Relaxed structures from a DFT study of these cases:
- RuO4 adsorbed on a full inhibitor layer of diethyl sulfide (bound by Et2S → C4H9S* + ½ H2; 2.7 per nm²) on bare Cu(111)
- the reaction RuO4 → RuO3* + O* at a full inhibitor layer of diethyl sulfide (bound by Et2S → C4H9S* + ½ H2; 2.7 per nm²) on bare Cu(111)
- RuO4 adsorbed on a full inhibitor layer of diethyl sulfide (bound by Et2S → C4H9S* + ½ H2; 2.7 per nm²), less one molecule per cell, on bare Cu(111)
- the reaction RuO4 → RuO3* + O* at a full inhibitor layer of diethyl sulfide (bound by Et2S → C4H9S* + ½ H2; 2.7 per nm²), less one molecule per cell, on bare Cu(111)

They can include metastable forms and reference structures, such as a clean host or a free molecule. Learned potentials proposed many of the starting structures, and made any amorphous part.

A slab (C16Cu108H36O4RuS4), relaxed in r2SCAN+rVV10 with the first 54 atoms held:
169
Lattice="13.0813 0 0 -6.5407 11.3288 0 0 0 25" pbc="T T F"
Cu 2.907 0 6
Cu 7.267 0 6
Cu 11.628 0 6
Cu 0.727 1.259 6
Cu 5.087 1.259 6
Cu 9.448 1.259 6
Cu -1.454 2.518 6
Cu 2.907 2.518 6
Cu 7.267 2.518 6
Cu 0.727 3.776 6
Cu 5.087 3.776 6
Cu 9.448 3.776 6
Cu -1.454 5.035 6
Cu 2.907 5.035 6
Cu 7.267 5.035 6
Cu -3.634 6.294 6
Cu 0.727 6.294 6
Cu 5.087 6.294 6
Cu -1.454 7.553 6
Cu 2.907 7.553 6
Cu 7.267 7.553 6
Cu -3.634 8.811 6
Cu 0.727 8.811 6
Cu 5.087 8.811 6
Cu -5.814 10.07 6
Cu -1.453 10.07 6
Cu 2.907 10.07 6
Cu 1.454 0 8.056
Cu 5.814 0 8.056
Cu 10.174 0 8.056
Cu -0.727 1.259 8.056
Cu 3.634 1.259 8.056
Cu 7.994 1.259 8.056
Cu 1.454 2.518 8.056
Cu 5.814 2.518 8.056
Cu 10.174 2.518 8.056
Cu -0.727 3.776 8.056
Cu 3.634 3.776 8.056
Cu 7.994 3.776 8.056
Cu -2.907 5.035 8.056
Cu 1.454 5.035 8.056
Cu 5.814 5.035 8.056
Cu -0.727 6.294 8.056
Cu 3.634 6.294 8.056
Cu 7.994 6.294 8.056
Cu -2.907 7.553 8.056
Cu 1.454 7.553 8.056
Cu 5.814 7.553 8.056
Cu -5.087 8.811 8.056
Cu -0.727 8.811 8.056
Cu 3.634 8.811 8.056
Cu -2.907 10.07 8.056
Cu 1.454 10.07 8.056
Cu 5.814 10.07 8.056
Cu 2.165 1.25 10.103
Cu 10.903 1.246 10.073
Cu 6.529 1.27 10.111
Cu 0.018 2.502 10.131
Cu 4.339 2.494 10.055
Cu 8.723 2.528 10.13
Cu 2.171 3.773 10.147
Cu 6.55 3.768 10.062
Cu 10.885 3.765 10.111
Cu 0.001 4.996 10.104
Cu 4.337 5.046 10.068
Cu 8.733 5.003 10.148
Cu -2.19 6.296 10.149
Cu 2.167 6.275 10.091
Cu 6.525 6.272 10.12
Cu -0.035 7.536 10.095
Cu 8.717 7.518 10.105
Cu 4.365 7.556 10.132
Cu 2.171 8.819 10.077
Cu 6.495 8.799 10.105
Cu -4.374 10.037 10.079
Cu 4.341 10.039 10.126
Cu -0.024 10.064 10.089
Cu -6.535 11.32 10.099
Cu -2.175 11.313 10.111
Cu 2.177 11.318 10.091
Cu -2.176 8.804 10.15
Cu 5.062 3.772 11.96
Cu 7.254 0.017 12.085
Cu 9.465 1.239 12.1
Cu 2.882 2.48 12.13
Cu 11.635 2.459 12.099
Cu -1.426 5.007 12.103
Cu 7.25 5.046 12.14
Cu 0.708 6.284 12.103
Cu 2.846 7.566 12.07
Cu 7.228 7.553 12.104
Cu -3.679 8.794 12.129
Cu 0.708 8.789 12.06
Cu 7.244 10.014 12.112
Cu -3.66 11.246 12.075
Cu 5.083 11.325 12.08
Cu 0.729 1.155 12.211
Cu 5.083 1.232 12.164
Cu 7.306 2.483 12.179
Cu 2.855 5.076 12.188
Cu 5.066 6.329 12.192
Cu 9.394 6.283 12.183
Cu -1.436 10.118 12.232
Cu 2.835 10.097 12.172
Cu 9.56 3.69 12.344
Cu 0.72 3.765 12.27
Cu -1.439 7.518 12.251
Cu 5.053 8.81 12.338
O 4.289 2.427 13.524
O 6.593 3.78 13.519
O 4.251 5.17 13.59
C 0.604 3.268 14.213
C -1.145 9.979 14.221
C 4.64 9.132 14.293
S 1.33 1.625 14.365
H -0.464 3.112 14.373
C 9.455 3.919 14.364
S 9.415 5.713 14.362
S -1.875 8.348 14.359
S 2.911 9.672 14.382
H -0.074 9.873 14.417
H 8.437 3.56 14.523
H 5.22 10.031 14.523
H 7.719 0.753 14.633
Ru 5.038 3.781 14.643
H 7.063 5.966 14.742
H 10.213 0.547 14.79
H -2.832 11.13 14.949
H 2.22 4.477 15.027
H -5.581 10.133 14.957
H 5.243 0.635 15.057
H 0.626 5.211 15.103
H 4.379 7.115 15.067
H 0.901 7.493 15.056
H 12.356 0.716 15.2
C 1.164 4.266 15.209
C -1.772 10.986 15.166
H 10.669 2.386 15.3
C 7.952 6.256 15.306
H 8.04 7.347 15.273
H 5.972 7.817 15.33
C 4.905 8.04 15.312
C 10.402 3.433 15.447
C 3.019 11.212 15.363
H -1.754 4.011 15.461
C 8.204 0.517 15.588
C 0.289 0.762 15.601
H -1.369 6.493 15.721
C -1.113 7.545 15.846
C -5.686 10.712 15.882
C 0.376 7.763 15.976
H 8.316 1.455 16.137
H 1.06 3.925 16.248
H 0.617 8.802 16.2
H -1.674 10.68 16.217
H 1 11.196 16.161
O 5.071 3.757 16.319
H 4.607 8.346 16.325
H -4.702 10.778 16.349
H 3.508 10.945 16.304
H 9.953 3.527 16.444
H 0.288 1.389 16.496
H 6.732 10.158 16.551
H 7.818 4.633 16.723
C 7.918 5.719 16.722
H -1.66 7.925 16.712
H 0.774 7.146 16.786
H 7.044 6.117 17.242
H 8.816 5.996 17.278

A slab (C16Cu108H36O4RuS4), relaxed in r2SCAN+rVV10 with the first 54 atoms held:
169
Lattice="13.0813 0 0 -6.5407 11.3288 0 0 0 25" pbc="T T F"
Cu 2.907 0 6
Cu 7.267 0 6
Cu 11.628 0 6
Cu 0.727 1.259 6
Cu 5.087 1.259 6
Cu 9.448 1.259 6
Cu -1.454 2.518 6
Cu 2.907 2.518 6
Cu 7.267 2.518 6
Cu 0.727 3.776 6
Cu 5.087 3.776 6
Cu 9.448 3.776 6
Cu -1.454 5.035 6
Cu 2.907 5.035 6
Cu 7.267 5.035 6
Cu -3.634 6.294 6
Cu 0.727 6.294 6
Cu 5.087 6.294 6
Cu -1.454 7.553 6
Cu 2.907 7.553 6
Cu 7.267 7.553 6
Cu -3.634 8.811 6
Cu 0.727 8.811 6
Cu 5.087 8.811 6
Cu -5.814 10.07 6
Cu -1.453 10.07 6
Cu 2.907 10.07 6
Cu 1.454 0 8.056
Cu 5.814 0 8.056
Cu 10.174 0 8.056
Cu -0.727 1.259 8.056
Cu 3.634 1.259 8.056
Cu 7.994 1.259 8.056
Cu 1.454 2.518 8.056
Cu 5.814 2.518 8.056
Cu 10.174 2.518 8.056
Cu -0.727 3.776 8.056
Cu 3.634 3.776 8.056
Cu 7.994 3.776 8.056
Cu -2.907 5.035 8.056
Cu 1.454 5.035 8.056
Cu 5.814 5.035 8.056
Cu -0.727 6.294 8.056
Cu 3.634 6.294 8.056
Cu 7.994 6.294 8.056
Cu -2.907 7.553 8.056
Cu 1.454 7.553 8.056
Cu 5.814 7.553 8.056
Cu -5.087 8.811 8.056
Cu -0.727 8.811 8.056
Cu 3.634 8.811 8.056
Cu -2.907 10.07 8.056
Cu 1.454 10.07 8.056
Cu 5.814 10.07 8.056
Cu 2.153 1.233 10.142
Cu 10.908 1.233 10.089
Cu 6.526 1.259 10.105
Cu 0.002 2.496 10.089
Cu 4.338 2.481 10.054
Cu 8.717 2.529 10.111
Cu 2.186 3.758 10.119
Cu 6.544 3.759 10.063
Cu 10.879 3.769 10.083
Cu -0.016 5.018 10.063
Cu 4.339 5.036 10.069
Cu 8.725 5.014 10.148
Cu -2.203 6.305 10.141
Cu 2.175 6.271 10.086
Cu 6.523 6.262 10.114
Cu -0.028 7.545 10.089
Cu 4.373 7.544 10.113
Cu 8.712 7.519 10.089
Cu -2.166 8.81 10.129
Cu 2.187 8.823 10.086
Cu 6.529 8.812 10.127
Cu 4.367 10.044 10.145
Cu -4.379 10.056 10.091
Cu -0.014 10.064 10.065
Cu -2.194 11.298 10.138
Cu 2.176 11.312 10.092
Cu 6.535 11.314 10.164
Cu 5.056 3.751 11.966
Cu 5.083 1.223 12.148
Cu 9.428 1.254 12.076
Cu 11.62 2.521 12.082
Cu 0.705 3.809 12.095
Cu -1.424 5.021 12.084
Cu 0.71 6.28 12.091
Cu 7.26 7.502 12.095
Cu 2.849 7.558 12.067
Cu -3.639 8.759 12.064
Cu 0.735 8.794 12.058
Cu 0.716 11.327 12.087
Cu 11.597 0.024 12.179
Cu 0.659 1.342 12.235
Cu 2.855 2.501 12.152
Cu 7.296 2.463 12.173
Cu 7.25 5.008 12.151
Cu 2.832 5.057 12.206
Cu 5.066 6.276 12.18
Cu 9.405 6.283 12.218
Cu -1.444 7.518 12.227
Cu 5.099 8.706 12.241
Cu 7.261 10.003 12.197
Cu -1.384 10.077 12.218
Cu 2.84 10.065 12.181
Cu -3.621 11.255 12.158
Cu 9.529 3.726 12.261
O 4.268 2.351 13.545
O 6.624 3.711 13.55
O 4.267 5.071 13.562
C -0.649 9.866 14.12
S 4.091 10.42 14.091
S -4.908 10.982 14.097
H 0.431 9.695 14.236
C 0.674 1.148 14.263
C 9.63 3.951 14.259
C 4.96 8.874 14.263
S 9.521 5.75 14.427
S -1.431 8.262 14.407
H -0.329 0.876 14.595
H 8.67 3.544 14.581
Ru 5.051 3.705 14.65
H 0.699 7.223 14.729
H 3.219 7.657 14.698
H 5.955 9.085 14.658
H 10.965 2.361 14.829
H 0.811 3.216 14.827
H -1.355 3.938 14.809
H 7.16 5.634 14.803
H 5.979 0.551 14.877
H 8.845 1.261 14.877
H 2.353 2.371 14.884
H -2.168 11.203 14.907
C 1.287 2.266 15.09
C 10.801 3.415 15.064
H 4.75 6.895 15.082
C 4.221 7.85 15.097
C -1.119 10.958 15.07
H 7.882 7.16 15.333
C 7.987 6.072 15.366
H -0.637 6.307 15.439
C -0.194 7.303 15.359
H -3.836 9.349 15.418
H 1.527 11.161 15.549
C 8.883 0.539 15.699
C -4.653 10.031 15.673
H 7.524 9.445 15.847
C 3.67 11.146 15.75
H 11.036 0.474 16.035
H 10.646 3.512 16.148
H 4.117 8.155 16.147
H -0.982 10.685 16.125
H 1.157 2.123 16.167
O 5.07 3.702 16.327
H 3.646 10.295 16.432
H 8.703 1.083 16.63
H 0.568 8.896 16.609
H 3.034 0.261 16.663
C 0.116 7.908 16.713
H 8.199 4.452 16.777
C 8.053 5.534 16.781
C -4.326 10.902 16.869
H 1.348 0.158 17.177
H 0.826 7.273 17.249
H 7.108 5.726 17.294
H 8.867 5.995 17.345
H -0.785 8.005 17.321
H -4.035 10.268 17.711

A slab (C16Cu108H36S4), relaxed in r2SCAN+rVV10 with the first 54 atoms held:
164
Lattice="13.0813 0 0 -6.5407 11.3288 0 0 0 25" pbc="T T F"
Cu 2.907 0 6
Cu 7.267 0 6
Cu 11.628 0 6
Cu 0.727 1.259 6
Cu 5.087 1.259 6
Cu 9.448 1.259 6
Cu -1.454 2.518 6
Cu 2.907 2.518 6
Cu 7.267 2.518 6
Cu 0.727 3.776 6
Cu 5.087 3.776 6
Cu 9.448 3.776 6
Cu -1.454 5.035 6
Cu 2.907 5.035 6
Cu 7.267 5.035 6
Cu -3.634 6.294 6
Cu 0.727 6.294 6
Cu 5.087 6.294 6
Cu -1.454 7.553 6
Cu 2.907 7.553 6
Cu 7.267 7.553 6
Cu -3.634 8.811 6
Cu 0.727 8.811 6
Cu 5.087 8.811 6
Cu -5.814 10.07 6
Cu -1.453 10.07 6
Cu 2.907 10.07 6
Cu 1.454 0 8.056
Cu 5.814 0 8.056
Cu 10.174 0 8.056
Cu -0.727 1.259 8.056
Cu 3.634 1.259 8.056
Cu 7.994 1.259 8.056
Cu 1.454 2.518 8.056
Cu 5.814 2.518 8.056
Cu 10.174 2.518 8.056
Cu -0.727 3.776 8.056
Cu 3.634 3.776 8.056
Cu 7.994 3.776 8.056
Cu -2.907 5.035 8.056
Cu 1.454 5.035 8.056
Cu 5.814 5.035 8.056
Cu -0.727 6.294 8.056
Cu 3.634 6.294 8.056
Cu 7.994 6.294 8.056
Cu -2.907 7.553 8.056
Cu 1.454 7.553 8.056
Cu 5.814 7.553 8.056
Cu -5.087 8.811 8.056
Cu -0.727 8.811 8.056
Cu 3.634 8.811 8.056
Cu -2.907 10.07 8.056
Cu 1.454 10.07 8.056
Cu 5.814 10.07 8.056
Cu 2.154 1.23 10.139
Cu 6.534 1.244 10.077
Cu 10.901 1.232 10.102
Cu -0.003 2.495 10.102
Cu 4.346 2.496 10.08
Cu 8.719 2.529 10.1
Cu 2.168 3.754 10.085
Cu 6.528 3.755 10.075
Cu 10.869 3.769 10.1
Cu -0.017 5.019 10.07
Cu 4.345 5.016 10.082
Cu 8.73 5.012 10.14
Cu -2.206 6.307 10.148
Cu 2.173 6.275 10.072
Cu 6.531 6.279 10.073
Cu -0.025 7.536 10.099
Cu 4.369 7.544 10.097
Cu 8.719 7.525 10.095
Cu -2.159 8.817 10.138
Cu 2.194 8.814 10.099
Cu 6.533 8.817 10.125
Cu -4.372 10.065 10.1
Cu -0.009 10.06 10.078
Cu -2.194 11.299 10.141
Cu 2.179 11.307 10.101
Cu 4.371 10.04 10.151
Cu 6.535 11.322 10.173
Cu 7.247 0.026 12.104
Cu 5.081 1.292 12.115
Cu 9.401 1.263 12.091
Cu 2.914 2.53 12.108
Cu 7.234 2.51 12.115
Cu 11.603 2.526 12.092
Cu 0.726 3.808 12.105
Cu 5.063 3.753 12.137
Cu -1.43 5.013 12.087
Cu 2.898 5.014 12.128
Cu 7.197 4.99 12.079
Cu 5.066 6.219 12.104
Cu 0.733 6.264 12.11
Cu 2.875 7.497 12.087
Cu 7.258 7.488 12.085
Cu -3.639 8.767 12.068
Cu 0.746 8.781 12.061
Cu 11.592 0.023 12.189
Cu 9.397 6.269 12.231
Cu -1.446 7.514 12.233
Cu 5.102 8.671 12.228
Cu 7.266 10.004 12.188
Cu -1.382 10.104 12.238
Cu 2.838 10.055 12.189
Cu -3.588 11.311 12.187
Cu 0.677 1.355 12.257
Cu 9.437 3.714 12.3
C -0.703 9.857 14.144
S 4.111 10.369 14.091
S -4.917 10.941 14.096
C 4.959 8.812 14.247
C 0.743 1.149 14.284
C 9.497 3.913 14.3
H 0.377 9.688 14.255
S -1.48 8.248 14.413
S 9.39 5.719 14.455
H 7.029 5.402 14.633
H -0.261 0.939 14.66
H 2.496 2.341 14.741
H 8.563 3.515 14.705
H 0.635 7.189 14.741
H 3.194 7.618 14.657
H 5.953 9.003 14.652
H -1.462 3.894 14.75
H 5.908 0.535 14.907
H 8.808 1.145 14.876
H 10.847 2.328 14.852
H 0.97 3.201 14.868
H 4.718 6.801 14.969
H 7.533 7.039 15.037
C 4.208 7.766 15.047
H -2.233 11.158 14.957
C 1.454 2.24 15.065
C 10.702 3.39 15.069
C -1.177 10.936 15.108
C 7.756 5.983 15.215
C -0.256 7.281 15.372
H -3.873 9.275 15.412
H -0.707 6.289 15.455
H 1.526 11.038 15.57
C 8.867 0.436 15.709
C -4.704 9.945 15.654
H 7.474 9.345 15.781
C 3.672 11.075 15.756
H 11.02 0.423 16.043
H 1.448 2.079 16.148
H 4.129 8.014 16.116
H 10.601 3.518 16.156
H -1.026 10.664 16.162
H 3.671 10.221 16.435
H 8.681 0.986 16.635
H 0.512 8.875 16.616
C 7.731 5.625 16.688
C 0.065 7.885 16.725
H 2.967 0.109 16.751
H 7.986 4.575 16.839
C -4.432 10.781 16.887
H 1.244 0.065 17.144
H 6.73 5.788 17.096
H 8.439 6.233 17.254
H 0.784 7.253 17.252
H -0.83 7.979 17.343
H -4.226 10.122 17.735

A slab (C16Cu108H36O4RuS4), relaxed in r2SCAN+rVV10 with the first 54 atoms held:
169
Lattice="13.0813 0 0 -6.5407 11.3288 0 0 0 25" pbc="T T F"
Cu 2.907 0 6
Cu 7.267 0 6
Cu 11.628 0 6
Cu 0.727 1.259 6
Cu 5.087 1.259 6
Cu 9.448 1.259 6
Cu -1.454 2.518 6
Cu 2.907 2.518 6
Cu 7.267 2.518 6
Cu 0.727 3.776 6
Cu 5.087 3.776 6
Cu 9.448 3.776 6
Cu -1.454 5.035 6
Cu 2.907 5.035 6
Cu 7.267 5.035 6
Cu -3.634 6.294 6
Cu 0.727 6.294 6
Cu 5.087 6.294 6
Cu -1.454 7.553 6
Cu 2.907 7.553 6
Cu 7.267 7.553 6
Cu -3.634 8.811 6
Cu 0.727 8.811 6
Cu 5.087 8.811 6
Cu -5.814 10.07 6
Cu -1.453 10.07 6
Cu 2.907 10.07 6
Cu 1.454 0 8.056
Cu 5.814 0 8.056
Cu 10.174 0 8.056
Cu -0.727 1.259 8.056
Cu 3.634 1.259 8.056
Cu 7.994 1.259 8.056
Cu 1.454 2.518 8.056
Cu 5.814 2.518 8.056
Cu 10.174 2.518 8.056
Cu -0.727 3.776 8.056
Cu 3.634 3.776 8.056
Cu 7.994 3.776 8.056
Cu -2.907 5.035 8.056
Cu 1.454 5.035 8.056
Cu 5.814 5.035 8.056
Cu -0.727 6.294 8.056
Cu 3.634 6.294 8.056
Cu 7.994 6.294 8.056
Cu -2.907 7.553 8.056
Cu 1.454 7.553 8.056
Cu 5.814 7.553 8.056
Cu -5.087 8.811 8.056
Cu -0.727 8.811 8.056
Cu 3.634 8.811 8.056
Cu -2.907 10.07 8.056
Cu 1.454 10.07 8.056
Cu 5.814 10.07 8.056
Cu 2.172 1.25 10.096
Cu 10.904 1.229 10.098
Cu 6.525 1.26 10.061
Cu 0.007 2.493 10.093
Cu 4.333 2.521 10.123
Cu 8.709 2.516 10.076
Cu 6.512 3.794 10.141
Cu 10.881 3.752 10.081
Cu 0 5.019 10.095
Cu 4.343 5.018 10.076
Cu 8.73 4.997 10.13
Cu -2.188 6.292 10.111
Cu 2.178 6.266 10.138
Cu 6.587 6.274 10.061
Cu -0.028 7.541 10.104
Cu 8.719 7.541 10.148
Cu 4.324 7.572 10.089
Cu -2.18 8.82 10.133
Cu 2.171 8.776 10.099
Cu -4.382 10.037 10.128
Cu -0.01 10.054 10.089
Cu 4.367 10.052 10.093
Cu -2.178 11.315 10.082
Cu 2.169 11.322 10.066
Cu 2.159 3.767 10.159
Cu 6.53 8.799 10.156
Cu 6.545 11.295 10.157
Cu 5.127 6.315 11.927
Cu 7.272 0.036 12.08
Cu 0.744 1.21 12.148
Cu 9.417 1.237 12.094
Cu 5.109 1.279 12.099
Cu 7.241 2.484 12.088
Cu 11.635 2.484 12.078
Cu -1.495 5 12.08
Cu 0.667 6.24 12.143
Cu 0.708 8.88 12.117
Cu 2.856 10.093 12.051
Cu -3.587 11.299 12.067
Cu 11.565 0.042 12.177
Cu 2.938 2.471 12.193
Cu 9.497 3.653 12.213
Cu 0.64 3.804 12.178
Cu 2.932 5.015 12.194
Cu 7.273 4.981 12.189
Cu 9.439 6.24 12.162
Cu -1.482 7.49 12.182
Cu 7.278 7.544 12.185
Cu -3.629 8.788 12.194
Cu 5.009 8.811 12.177
Cu -1.399 10.157 12.185
Cu 5.095 3.755 12.251
Cu 2.925 7.526 12.324
Cu -5.733 10.044 12.299
O 1.277 7.563 13.316
O 5.963 6.871 13.636
O 4.082 4.657 13.781
S 1.7 2.199 14.126
S -2.162 8.429 14.148
S 5.23 10.138 14.061
C 0.481 3.502 14.161
C 9.077 3.476 14.186
S 8.363 5.113 14.24
C -1.142 9.892 14.168
H 8.259 2.762 14.338
Ru 4.284 6.432 14.333
C 6.993 10.174 14.311
H -0.457 3.017 14.434
H -0.124 9.581 14.417
H -5.839 11.196 14.597
H 2.541 11.246 14.732
H 1.705 5.173 14.841
H -2.633 11.326 14.772
H 2.46 9.472 14.873
H 5.57 0.527 15.002
H -0.024 5.409 14.961
H 7.322 8.145 15
H 10.62 2.269 15.076
H -2.131 4.006 15.13
C 0.769 4.668 15.078
C -1.64 10.993 15.079
C 10.163 3.255 15.218
H 5.845 3.957 15.302
C 7.518 9.17 15.315
H -2.078 6.434 15.426
H -4.48 9.292 15.399
C 2.801 10.389 15.363
H 0.272 7.518 15.516
O 3.481 7.173 15.608
C 4.288 10.334 15.64
H 4.198 2.343 15.739
C -1.891 7.47 15.719
H 6.92 6.189 15.774
H 2.287 0.689 15.901
C 2.129 1.769 15.878
C 7.474 5.254 15.858
C 6.556 4.081 16.121
H 0.795 4.373 16.136
H -1.687 10.694 16.137
H 4.667 11.247 16.105
H 7.113 3.15 16.247
H 9.773 3.294 16.245
C -0.497 7.683 16.275
H 7.085 9.314 16.314
H 4.542 9.467 16.251
H 2.255 10.482 16.306
H 1.218 1.988 16.441
C 3.336 2.536 16.376
H 3.159 3.612 16.362
H -2.673 7.775 16.418
H 8.246 5.367 16.623
H -0.379 8.695 16.665
H 5.987 4.256 17.038
H -0.323 6.986 17.099
H 3.583 2.231 17.397

A slab (C16Cu108H36O4RuS4), relaxed in r2SCAN+rVV10 with the first 54 atoms held:
169
Lattice="13.0813 0 0 -6.5407 11.3288 0 0 0 25" pbc="T T F"
Cu 2.907 0 6
Cu 7.267 0 6
Cu 11.628 0 6
Cu 0.727 1.259 6
Cu 5.087 1.259 6
Cu 9.448 1.259 6
Cu -1.454 2.518 6
Cu 2.907 2.518 6
Cu 7.267 2.518 6
Cu 0.727 3.776 6
Cu 5.087 3.776 6
Cu 9.448 3.776 6
Cu -1.454 5.035 6
Cu 2.907 5.035 6
Cu 7.267 5.035 6
Cu -3.634 6.294 6
Cu 0.727 6.294 6
Cu 5.087 6.294 6
Cu -1.454 7.553 6
Cu 2.907 7.553 6
Cu 7.267 7.553 6
Cu -3.634 8.811 6
Cu 0.727 8.811 6
Cu 5.087 8.811 6
Cu -5.814 10.07 6
Cu -1.453 10.07 6
Cu 2.907 10.07 6
Cu 1.454 0 8.056
Cu 5.814 0 8.056
Cu 10.174 0 8.056
Cu -0.727 1.259 8.056
Cu 3.634 1.259 8.056
Cu 7.994 1.259 8.056
Cu 1.454 2.518 8.056
Cu 5.814 2.518 8.056
Cu 10.174 2.518 8.056
Cu -0.727 3.776 8.056
Cu 3.634 3.776 8.056
Cu 7.994 3.776 8.056
Cu -2.907 5.035 8.056
Cu 1.454 5.035 8.056
Cu 5.814 5.035 8.056
Cu -0.727 6.294 8.056
Cu 3.634 6.294 8.056
Cu 7.994 6.294 8.056
Cu -2.907 7.553 8.056
Cu 1.454 7.553 8.056
Cu 5.814 7.553 8.056
Cu -5.087 8.811 8.056
Cu -0.727 8.811 8.056
Cu 3.634 8.811 8.056
Cu -2.907 10.07 8.056
Cu 1.454 10.07 8.056
Cu 5.814 10.07 8.056
Cu 6.573 6.281 10.038
Cu 2.165 1.249 10.107
Cu 10.905 1.238 10.1
Cu 6.535 1.276 10.091
Cu 0 2.494 10.104
Cu 4.324 2.506 10.119
Cu 8.7 2.529 10.121
Cu 10.878 3.765 10.084
Cu 0.005 5.02 10.1
Cu 4.346 5.017 10.069
Cu 8.717 4.997 10.117
Cu -2.162 6.298 10.097
Cu 2.19 6.266 10.14
Cu -0.013 7.545 10.115
Cu 8.718 7.545 10.107
Cu 4.324 7.581 10.077
Cu -2.168 8.808 10.133
Cu 2.173 8.78 10.104
Cu -4.379 10.044 10.105
Cu -0.01 10.051 10.105
Cu 4.363 10.065 10.084
Cu -2.178 11.307 10.071
Cu 2.167 11.326 10.066
Cu 2.159 3.765 10.17
Cu 6.52 3.769 10.15
Cu 6.535 8.794 10.15
Cu 6.542 11.29 10.163
Cu 5.125 6.378 11.919
Cu 7.268 0.015 12.078
Cu 5.078 1.238 12.083
Cu 9.423 1.238 12.082
Cu 11.591 2.51 12.086
Cu -1.481 5.023 12.088
Cu 7.275 5.034 12.147
Cu 0.708 6.247 12.144
Cu -3.613 6.266 12.075
Cu -3.615 8.767 12.136
Cu 5.039 8.826 12.139
Cu 0.73 8.871 12.15
Cu 2.863 10.095 12.056
Cu -3.606 11.286 12.063
Cu 11.571 0.052 12.189
Cu 0.712 1.204 12.166
Cu 2.885 2.448 12.229
Cu 7.23 2.484 12.222
Cu 5.052 3.71 12.161
Cu 0.626 3.804 12.187
Cu 2.94 5.008 12.204
Cu -1.454 7.501 12.232
Cu 7.316 7.522 12.181
Cu -1.438 10.118 12.199
Cu 9.463 3.776 12.262
Cu 2.996 7.509 12.338
Cu -5.703 10.004 12.282
O 1.377 7.556 13.315
O 6.336 6.205 13.539
O 4.049 4.395 13.762
S 5.301 10.071 14.019
S 1.566 2.218 14.19
C 0.394 3.574 14.177
C -1.35 9.982 14.193
C 9.282 3.565 14.252
Ru 4.592 6.079 14.324
S -1.967 8.309 14.339
C 7.057 10.013 14.304
S 7.568 2.988 14.417
H 9.905 2.715 14.55
H -0.574 3.153 14.471
H -0.297 9.976 14.488
H -5.714 11.001 14.65
H -3.225 10.882 14.726
H 4.678 0.66 14.811
H 1.739 5.164 14.819
H 8.944 5.633 14.834
H 8.519 0.849 14.873
H -2.464 5.082 14.926
H 0.039 5.566 14.867
H 7.131 7.93 14.927
C 0.752 4.76 15.049
C -2.171 10.958 15.011
C 9.579 4.785 15.105
H 6.794 0.911 15.22
H -4.513 8.872 15.313
C 7.478 8.912 15.256
H 3.306 10.198 15.262
C 7.739 1.438 15.367
H 0.735 7.758 15.452
O 3.98 6.973 15.599
C 4.35 10.2 15.588
H 11.081 1.018 15.771
H 4.079 2.59 15.761
H 2.227 0.831 16.032
C 2.037 1.902 15.961
H -1.537 6.622 15.953
C -1.369 7.698 15.985
H 0.718 4.516 16.119
H 4.527 9.274 16.137
H -2.097 10.785 16.095
H 9.45 4.597 16.179
C 0.079 8.038 16.28
H 7.095 9.081 16.272
C 11.285 0.116 16.353
C 3.225 2.722 16.426
H 2.998 3.787 16.441
H 1.126 2.122 16.524
H 0.203 9.106 16.471
H 12.351 0.105 16.591
H -2.054 8.117 16.727
C 8.029 1.686 16.835
H 8.967 2.229 16.963
H 0.4 7.505 17.179
H 10.734 0.177 17.294
H 7.231 2.268 17.297
H 8.116 0.734 17.366
H 3.514 2.413 17.435
